Relaxed structures from a DFT study of SiN adsorbed on Si-terminated NiSi2(111)

They can include metastable forms and reference structures, such as a clean host or a free molecule. Learned potentials proposed many of the starting structures, and made any amorphous part.

A slab (NNi36Si73), relaxed in rev-vdW-DF2 with the first 54 atoms held:
110
Lattice="11.5344 0 0 -5.7672 9.9891 0 0 0 25" pbc="T T F"
Si 0 2.22 6
Si 3.845 2.22 6
Si 7.69 2.22 6
Si -1.922 5.55 6
Si 1.922 5.55 6
Si 5.767 5.55 6
Si -3.845 8.879 6
Si 0 8.879 6
Si 3.845 8.879 6
Ni 1.922 1.11 6.785
Ni 5.767 1.11 6.785
Ni 9.612 1.11 6.785
Ni 0 4.44 6.785
Ni 3.845 4.44 6.785
Ni 7.69 4.44 6.785
Ni -1.922 7.769 6.785
Ni 1.922 7.769 6.785
Ni 5.767 7.769 6.785
Si 0 0 7.57
Si 3.845 0 7.57
Si 7.69 0 7.57
Si -1.922 3.33 7.57
Si 1.922 3.33 7.57
Si 5.767 3.33 7.57
Si -3.845 6.659 7.57
Si 0 6.659 7.57
Si 3.845 6.659 7.57
Si 1.922 1.11 9.139
Si 5.767 1.11 9.139
Si 9.612 1.11 9.139
Si 0 4.44 9.139
Si 3.845 4.44 9.139
Si 7.69 4.44 9.139
Si -1.922 7.769 9.139
Si 1.922 7.769 9.139
Si 5.767 7.769 9.139
Ni 0 0 9.924
Ni 3.845 0 9.924
Ni 7.69 0 9.924
Ni -1.922 3.33 9.924
Ni 1.922 3.33 9.924
Ni 5.767 3.33 9.924
Ni -3.845 6.659 9.924
Ni 0 6.659 9.924
Ni 3.845 6.659 9.924
Si 0 2.22 10.709
Si 3.845 2.22 10.709
Si 7.69 2.22 10.709
Si -1.922 5.55 10.709
Si 1.922 5.55 10.709
Si 5.767 5.55 10.709
Si -3.845 8.879 10.709
Si 0 8.879 10.709
Si 3.845 8.879 10.709
Si -1.89 3.311 12.273
Si 1.944 3.31 12.272
Si 5.8 3.306 12.274
Si -3.808 6.643 12.274
Si 0.032 6.641 12.272
Si 3.878 6.64 12.274
Si -5.739 9.98 12.272
Si -1.886 9.968 12.277
Si 1.954 9.971 12.272
Ni 5.808 5.526 13.04
Ni 0.027 2.204 13.088
Ni 3.869 2.204 13.056
Ni 7.729 2.192 13.062
Ni -1.878 5.529 13.062
Ni 1.951 5.528 13.059
Ni -3.819 8.866 13.056
Ni 0.043 8.854 13.076
Ni 3.878 8.865 13.059
Si 5.798 1.097 13.84
Si 3.882 4.423 13.848
Si 7.737 4.412 13.848
Si -1.896 7.749 13.84
Si 5.8 7.745 13.848
Si 1.955 1.091 13.863
Si 9.646 1.081 13.886
Si 0.041 4.425 13.886
Si 1.968 7.743 13.862
Si 3.888 2.196 15.439
Si 7.743 2.191 15.447
Si -1.871 5.518 15.447
Si 1.97 5.509 15.439
Si 5.887 5.48 15.4
Si -3.803 8.854 15.439
Si 3.904 8.858 15.439
Si 0.037 2.198 15.473
Si 0.052 8.849 15.451
Ni 5.802 1.093 16.131
Ni 3.923 4.427 16.15
Ni -1.891 7.747 16.131
Ni 1.986 7.732 16.138
Ni 5.817 7.707 16.15
Ni 1.96 1.088 16.168
Ni 9.656 1.066 16.202
Ni 0.06 4.423 16.202
Ni 7.772 4.392 16.165
Si -1.86 3.293 16.915
Si 1.995 3.312 16.911
Si 5.823 3.306 16.9
Si -3.797 6.623 16.9
Si -5.716 9.934 16.911
Si -1.872 9.96 16.889
Si 7.697 0.014 16.978
Si -0.008 6.646 16.978
Si 3.993 6.574 16.983
N 2.863 7.226 18.035
Si 1.466 8.033 18.542

A slab (NNi36Si73), relaxed in rev-vdW-DF2 with the first 54 atoms held:
110
Lattice="11.5344 0 0 -5.7672 9.9891 0 0 0 25" pbc="T T F"
Si 0 2.22 6
Si 3.845 2.22 6
Si 7.69 2.22 6
Si -1.922 5.55 6
Si 1.922 5.55 6
Si 5.767 5.55 6
Si -3.845 8.879 6
Si 0 8.879 6
Si 3.845 8.879 6
Ni 1.922 1.11 6.785
Ni 5.767 1.11 6.785
Ni 9.612 1.11 6.785
Ni 0 4.44 6.785
Ni 3.845 4.44 6.785
Ni 7.69 4.44 6.785
Ni -1.922 7.769 6.785
Ni 1.922 7.769 6.785
Ni 5.767 7.769 6.785
Si 0 0 7.57
Si 3.845 0 7.57
Si 7.69 0 7.57
Si -1.922 3.33 7.57
Si 1.922 3.33 7.57
Si 5.767 3.33 7.57
Si -3.845 6.659 7.57
Si 0 6.659 7.57
Si 3.845 6.659 7.57
Si 1.922 1.11 9.139
Si 5.767 1.11 9.139
Si 9.612 1.11 9.139
Si 0 4.44 9.139
Si 3.845 4.44 9.139
Si 7.69 4.44 9.139
Si -1.922 7.769 9.139
Si 1.922 7.769 9.139
Si 5.767 7.769 9.139
Ni 0 0 9.924
Ni 3.845 0 9.924
Ni 7.69 0 9.924
Ni -1.922 3.33 9.924
Ni 1.922 3.33 9.924
Ni 5.767 3.33 9.924
Ni -3.845 6.659 9.924
Ni 0 6.659 9.924
Ni 3.845 6.659 9.924
Si 0 2.22 10.709
Si 3.845 2.22 10.709
Si 7.69 2.22 10.709
Si -1.922 5.55 10.709
Si 1.922 5.55 10.709
Si 5.767 5.55 10.709
Si -3.845 8.879 10.709
Si 0 8.879 10.709
Si 3.845 8.879 10.709
Si -1.889 3.309 12.281
Si 1.952 3.312 12.282
Si 5.796 3.297 12.272
Si -3.802 6.635 12.279
Si 0.034 6.641 12.281
Si 3.871 6.637 12.272
Si -5.735 9.978 12.273
Si -1.88 9.981 12.272
Si 1.943 9.977 12.269
Ni 5.8 5.502 13.036
Ni -3.787 8.875 13.036
Ni 3.857 8.872 13.037
Ni 0.035 2.192 13.066
Ni 3.876 2.202 13.086
Ni 7.72 2.2 13.071
Ni -1.885 5.528 13.06
Ni 1.965 5.533 13.066
Ni 0.032 8.862 13.071
Si 5.806 7.747 13.695
Si 1.957 1.088 13.883
Si 5.801 1.09 13.877
Si 9.645 1.093 13.867
Si 0.042 4.415 13.864
Si 3.881 4.421 13.883
Si 7.728 4.425 13.858
Si -1.89 7.744 13.859
Si 1.953 7.749 13.867
Si 5.825 5.508 15.433
Si -3.78 8.85 15.433
Si 3.881 8.858 15.424
Si 0.051 2.195 15.463
Si 3.893 2.192 15.475
Si 7.754 2.19 15.457
Si -1.85 5.508 15.468
Si 1.97 5.517 15.463
Si 0.058 8.839 15.457
Ni 5.815 7.742 15.903
Ni 1.968 1.071 16.195
Ni 5.825 1.076 16.181
Ni 9.673 1.071 16.18
Ni 0.063 4.403 16.172
Ni 3.901 4.42 16.196
Ni 7.755 4.415 16.154
Ni -1.869 7.725 16.154
Ni 1.986 7.736 16.18
Si -1.872 3.298 16.923
Si 1.977 3.298 16.91
Si 5.833 3.314 16.898
Si 0.053 6.632 16.924
Si -1.876 9.94 16.899
Si 1.987 9.952 16.899
Si -3.818 6.644 16.982
Si 3.952 6.666 16.956
Si 5.815 9.893 16.956
Si 5.652 7.835 18.383
N 7.118 6.989 18.524
